Relaxed structures: Fm-3m CaO(100) on P4/nmm BiOF(001)

5 cells of CaO(100) on 4 of BiOF(001), with [031] along [100]; the film is strained by −1.6% and −1.6% in the plane and +1.0% along its normal. The learned potential PET-MAD placed the film on the substrate, for up to three pairs of terminations. DFT then relaxed up to 6 Å on each side of the interface, with the rest of the substrate held and the rest of the film rigid, and the same atoms of each slab alone.

The interface (24 Bi, 40 Ca, 24 F and 64 O atoms), relaxed in r2SCAN+rVV10:
152
Lattice="7.4578 0 0 0 7.4578 0 0 0 50.4" pbc="T T F"
F 2.001 0.173 7.225
F 5.73 0.173 7.225
F 2.001 3.902 7.225
F 5.73 3.902 7.225
Bi 3.627 1.746 8.049
Bi 7.356 1.746 8.049
Bi 3.627 5.475 8.049
Bi 7.356 5.475 8.049
O 1.844 1.847 9.357
O 5.573 1.847 9.357
O 3.713 3.707 9.356
O 7.442 3.707 9.356
O 1.844 5.576 9.357
O 5.573 5.576 9.357
O 3.713 7.436 9.356
O 7.442 7.436 9.356
Bi 1.819 3.669 10.645
Bi 5.548 3.669 10.645
Bi 1.819 7.398 10.645
Bi 5.548 7.398 10.645
F 0.049 1.938 11.518
F 3.778 1.938 11.518
F 0.049 5.666 11.518
F 3.778 5.666 11.518
F 1.864 0 13.398
F 5.593 0 13.398
F 1.864 3.729 13.398
F 5.593 3.729 13.398
Bi 0 1.864 14.248
Bi 3.729 1.864 14.248
Bi 0 5.593 14.248
Bi 3.729 5.593 14.248
O 0 0 15.545
O 3.729 0 15.545
O 1.864 1.864 15.545
O 5.593 1.864 15.545
O 0 3.729 15.545
O 3.729 3.729 15.545
O 1.864 5.593 15.545
O 5.593 5.593 15.545
Bi 1.864 0 16.843
Bi 5.593 0 16.843
Bi 1.864 3.729 16.843
Bi 5.593 3.729 16.843
F 0 1.864 17.693
F 3.729 1.864 17.693
F 0 5.593 17.693
F 3.729 5.593 17.693
F 1.845 3.663 19.542
F 5.587 7.395 19.548
F 1.87 0.083 19.59
F 5.603 3.793 19.602
Bi 0.036 1.83 20.428
Bi 3.663 1.844 20.428
Bi 0.016 5.614 20.431
Bi 3.725 5.636 20.433
O 3.792 0.023 21.673
O 1.841 1.93 21.689
O 1.884 5.526 21.664
O 7.387 7.441 21.678
O 5.575 1.901 21.774
O 3.764 3.746 21.772
O 7.414 3.723 21.779
O 5.6 5.551 21.778
Bi 5.592 0.008 22.939
Bi 1.861 3.747 22.939
Bi 5.587 3.718 22.947
Bi 1.862 0.002 23.451
F 0.018 1.462 23.946
F 3.33 1.831 23.946
F 0.4 5.623 23.947
F 3.687 5.992 23.946
O 1.86 0.004 25.791
Ca 7.058 0.808 26.224
Ca 2.666 2.262 26.221
Ca 1.053 5.201 26.223
Ca 4.119 6.654 26.22
O 4.881 1.482 26.383
O 0.38 3.024 26.384
Ca 5.588 3.731 26.4
O 3.339 4.44 26.383
O 6.297 5.981 26.383
Ca 1.859 0.002 28.723
O 7.118 0.748 28.668
Ca 4.848 1.476 28.684
O 2.605 2.201 28.667
Ca 0.386 2.991 28.685
O 5.588 3.731 28.71
Ca 3.333 4.471 28.685
O 1.113 5.261 28.668
Ca 6.328 5.986 28.685
O 4.058 6.714 28.668
O 1.859 0.002 31.094
Ca 7.079 0.747 31.094
O 4.842 1.493 31.094
Ca 2.604 2.239 31.094
O 0.367 2.985 31.094
Ca 5.588 3.731 31.094
O 3.35 4.476 31.094
Ca 1.113 5.222 31.094
O 6.333 5.968 31.094
Ca 4.096 6.714 31.094
Ca 1.859 0.002 33.516
O 7.079 0.747 33.516
Ca 4.842 1.493 33.516
O 2.604 2.239 33.516
Ca 0.367 2.985 33.516
O 5.588 3.731 33.516
Ca 3.35 4.476 33.516
O 1.113 5.222 33.516
Ca 6.333 5.968 33.516
O 4.096 6.714 33.516
O 1.859 0.002 35.937
Ca 7.079 0.747 35.937
O 4.842 1.493 35.937
Ca 2.604 2.239 35.937
O 0.367 2.985 35.937
Ca 5.588 3.731 35.937
O 3.35 4.476 35.937
Ca 1.113 5.222 35.937
O 6.333 5.968 35.937
Ca 4.096 6.714 35.937
Ca 1.859 0.002 38.358
O 7.079 0.747 38.358
Ca 4.842 1.493 38.358
O 2.604 2.239 38.358
Ca 0.367 2.985 38.358
O 5.588 3.731 38.358
Ca 3.35 4.476 38.358
O 1.113 5.222 38.358
Ca 6.333 5.968 38.358
O 4.096 6.714 38.358
O 1.859 0.002 40.754
Ca 7.08 0.746 40.767
O 4.842 1.493 40.754
Ca 2.605 2.238 40.767
O 0.367 2.985 40.754
Ca 5.588 3.729 40.767
O 3.35 4.476 40.754
Ca 1.114 5.221 40.767
O 6.333 5.968 40.754
Ca 4.097 6.712 40.767
O 7.079 0.745 43.121
O 2.604 2.236 43.121
O 5.588 3.728 43.121
O 1.113 5.22 43.121
O 4.096 6.711 43.121
Ca 4.843 1.49 43.156
Ca 0.369 2.982 43.156
Ca 3.352 4.473 43.156
Ca 6.335 5.965 43.156
Ca 1.86 7.457 43.156

The strained slab of Fm-3m CaO(100) alone (40 Ca and 40 O atoms), relaxed in r2SCAN+rVV10:
80
Lattice="7.4578 0 0 0 7.4578 0 0 0 30.24" pbc="T T F"
Ca 7.07 0.732 6.699
O 4.833 1.478 6.724
Ca 2.595 2.224 6.699
O 0.358 2.97 6.724
Ca 5.579 3.715 6.699
O 3.341 4.461 6.724
Ca 1.104 5.207 6.699
O 6.324 5.953 6.724
Ca 4.087 6.699 6.699
O 1.849 7.444 6.724
O 7.07 0.733 9.072
Ca 4.833 1.478 9.083
O 2.595 2.224 9.072
Ca 0.358 2.97 9.083
O 5.578 3.716 9.072
Ca 3.341 4.462 9.083
O 1.104 5.207 9.072
Ca 6.324 5.953 9.083
O 4.087 6.699 9.072
Ca 1.849 7.445 9.083
Ca 7.07 0.733 11.488
O 4.832 1.479 11.488
Ca 2.595 2.225 11.488
O 0.358 2.971 11.488
Ca 5.578 3.716 11.488
O 3.341 4.462 11.488
Ca 1.103 5.208 11.488
O 6.324 5.954 11.488
Ca 4.087 6.699 11.488
O 1.849 7.445 11.488
O 7.07 0.733 13.909
Ca 4.832 1.479 13.909
O 2.595 2.225 13.909
Ca 0.358 2.971 13.909
O 5.578 3.716 13.909
Ca 3.341 4.462 13.909
O 1.103 5.208 13.909
Ca 6.324 5.954 13.909
O 4.087 6.699 13.909
Ca 1.849 7.445 13.909
Ca 7.07 0.733 16.331
O 4.832 1.479 16.331
Ca 2.595 2.225 16.331
O 0.358 2.971 16.331
Ca 5.578 3.716 16.331
O 3.341 4.462 16.331
Ca 1.103 5.208 16.331
O 6.324 5.954 16.331
Ca 4.087 6.699 16.331
O 1.849 7.445 16.331
O 7.07 0.733 18.752
Ca 4.832 1.479 18.752
O 2.595 2.225 18.752
Ca 0.358 2.971 18.752
O 5.578 3.716 18.752
Ca 3.341 4.462 18.752
O 1.103 5.208 18.752
Ca 6.324 5.954 18.752
O 4.087 6.699 18.752
Ca 1.849 7.445 18.752
O 4.832 1.479 21.148
O 0.357 2.971 21.148
O 3.341 4.462 21.148
O 6.324 5.954 21.148
O 1.849 7.445 21.148
Ca 7.071 0.732 21.161
Ca 2.596 2.224 21.161
Ca 5.579 3.715 21.161
Ca 1.104 5.207 21.161
Ca 4.088 6.698 21.161
O 7.07 0.731 23.515
O 2.595 2.222 23.515
O 5.578 3.714 23.515
O 1.103 5.205 23.515
O 4.087 6.697 23.515
Ca 4.834 1.476 23.55
Ca 0.359 2.968 23.55
Ca 3.342 4.459 23.55
Ca 6.325 5.951 23.55
Ca 1.851 7.442 23.55
